Relaxed crystal structures

CoSbOF5 (P2/c), relaxed in r2SCAN+U:
{"group": "P2/c", "cell": {"a": 5.521, "b": 5.277, "c": 7.125, "beta": 95.56}, "sites": [["Co", "2a", 0, 0, 0], ["Sb", "2b", 0.5, 0.5, 0], ["F", "2e", 0, 0.1298, 0.25], ["O", "2f", 0.5, 0.3678, 0.25], ["F", "4g", 0.669, 0.1975, 0.9318], ["F", "4g", 0.8069, 0.6698, 0.0678]]}

Co2SbOF5 (P-1), relaxed in r2SCAN+U:
{"group": "P-1", "cell": {"a": 8.652, "b": 5.022, "c": 5.465, "alpha": 89.21, "beta": 89.25, "gamma": 105.9}, "sites": [["Co", "2i", 0.6617, 0.5665, 0.3266], ["Co", "2i", 0.6471, 0.0702, 0.825], ["Sb", "2i", -0.009, 0.2139, 0.2915], ["O", "2i", 0.8801, 0.8307, 0.4095], ["F", "2i", 0.8624, 0.977, 0.9016], ["F", "2i", 0.738, 0.4037, 0.0328], ["F", "2i", 0.7651, 0.2941, 0.5314], ["F", "2i", 0.4376, 0.2862, 0.362], ["F", "2i", 0.4315, 0.1533, 0.854]]}

Co3OF4 (Imm2), relaxed in r2SCAN+U:
{"group": "Imm2", "cell": {"a": 3.274, "b": 11.455, "c": 4.826}, "sites": [["Co", "4d", 0, 0.1527, 0], ["Co", "2b", 0, 0.5, 0.0702], ["O", "2a", 0, 0, 0.7902], ["F", "4d", 0, 0.6135, 0.7503], ["F", "4d", 0, 0.7036, 0.261]]}
